Relaxed surfaces of ClCd7Se2Zn2S6OH (P21/m)

Miller indices refer to the conventional cell with roughly a = 4.1 Å, b = 4.1 Å, c = 53.9 Å, beta = 91.8°. A slab's termination, or an adsorbate's site, needn't be the most stable one. Unless it was free, the lattice is the bulk crystal's, which may come from another functional.

A (001) slab (14 Cd, 2 Cl, 2 H, 2 O, 12 S, 4 Se and 4 Zn atoms), relaxed in r2SCAN+rVV10:
40
Lattice="4.0944 0 0 0 4.0893 0 0 0 66.0525" pbc="T T F"
Cl 1.003 1.022 6.793
Cd 3.051 1.022 8.233
Se 3.051 3.067 9.86
Zn 1.004 3.067 11.208
S 1.004 1.022 12.415
Cd 3.051 1.022 13.906
S 3.051 3.067 15.394
Cd 1.004 3.067 16.879
S 1.004 1.022 18.366
Cd 3.051 1.022 19.851
S 3.051 3.067 21.338
Cd 1.003 3.067 22.823
S 1.005 1.022 24.31
Cd 3.053 1.022 25.795
S 3.035 3.067 27.283
Cd 0.975 3.067 28.769
Se 1.1 1.022 30.404
Zn 3.218 1.022 31.787
H 1.82 3.067 32.12
O 2.772 3.067 32.289
O 3.74 1.022 33.763
H 0.597 1.022 33.933
Zn 3.294 3.067 34.266
Se 1.317 3.067 35.649
Cd 1.442 1.022 37.284
S 3.477 1.022 38.769
Cd 3.458 3.067 40.258
S 1.412 3.067 41.742
Cd 1.414 1.022 43.229
S 3.461 1.022 44.714
Cd 3.461 3.067 46.201
S 1.413 3.067 47.686
Cd 1.413 1.022 49.174
S 3.461 1.022 50.659
Cd 3.461 3.067 52.146
S 1.413 3.067 53.637
Zn 1.413 1.022 54.844
Se 3.461 1.022 56.192
Cd 3.461 3.067 57.82
Cl 1.414 3.067 59.259

A (001) slab (28 Cd, 4 Cl, 4 H, 4 O, 24 S, 8 Se and 8 Zn atoms), relaxed in r2SCAN+rVV10 with the first 44 atoms held:
80
Lattice="4.0944 0 0 0 4.0893 0 0 0 119.6865" pbc="T T F"
H 1.84 3.067 32.086
O 2.781 3.067 32.282
O 3.73 1.022 33.77
H 0.577 1.022 33.966
Zn 3.275 3.067 34.259
Se 1.298 3.067 35.641
Cd 1.414 1.022 37.252
S 3.45 1.022 38.712
Cd 3.434 3.067 40.175
S 1.388 3.067 41.633
Cd 1.388 1.022 43.095
S 3.435 1.022 44.554
Cd 3.435 3.067 46.015
S 1.388 3.067 47.474
Cd 1.389 1.022 48.936
S 3.436 1.022 50.394
Cd 3.436 3.067 51.855
S 1.39 3.067 53.318
Zn 1.39 1.022 54.519
Se 3.438 1.022 55.861
Cd 3.44 3.067 57.465
Cl 1.393 3.067 58.862
Cl 3.441 1.022 60.824
Cd 1.394 1.022 62.221
Se 1.396 3.067 63.825
Zn 3.444 3.067 65.167
S 3.445 1.022 66.368
Cd 1.398 1.022 67.831
S 1.398 3.067 69.292
Cd 3.445 3.067 70.751
S 3.447 1.022 72.212
Cd 1.399 1.022 73.671
S 1.4 3.067 75.133
Cd 3.447 3.067 76.592
S 3.446 1.022 78.053
Cd 1.4 1.022 79.512
S 1.385 3.067 80.974
Cd 3.42 3.067 82.435
Se 3.536 1.022 84.045
Zn 1.559 1.022 85.427
H 0.163 3.067 85.72
O 1.104 3.067 85.916
O 2.053 1.022 87.404
H 2.994 1.022 87.6
Cl 1.013 1.022 6.785
Cd 3.06 1.022 8.224
Se 3.06 3.067 9.851
Zn 1.013 3.067 11.2
S 1.013 1.022 12.408
Cd 3.06 1.022 13.899
S 3.059 3.067 15.387
Cd 1.012 3.067 16.872
S 1.011 1.022 18.36
Cd 3.058 1.022 19.845
S 3.057 3.067 21.333
Cd 1.009 3.067 22.818
S 1.01 1.022 24.306
Cd 3.058 1.022 25.79
S 3.042 3.067 27.279
Cd 0.982 3.067 28.766
Se 1.112 1.022 30.401
Zn 3.235 1.022 31.789
Zn 1.599 3.067 87.898
Se 3.722 3.067 89.286
Cd 3.852 1.022 90.92
S 1.792 1.022 92.407
Cd 1.777 3.067 93.896
S 3.825 3.067 95.381
Cd 3.825 1.022 96.869
S 1.778 1.022 98.354
Cd 1.776 3.067 99.841
S 3.823 3.067 101.327
Cd 3.822 1.022 102.814
S 1.775 1.022 104.3
Cd 1.774 3.067 105.788
S 3.822 3.067 107.279
Zn 3.821 1.022 108.487
Se 1.774 1.022 109.835
Cd 1.774 3.067 111.463
Cl 3.821 3.067 112.902
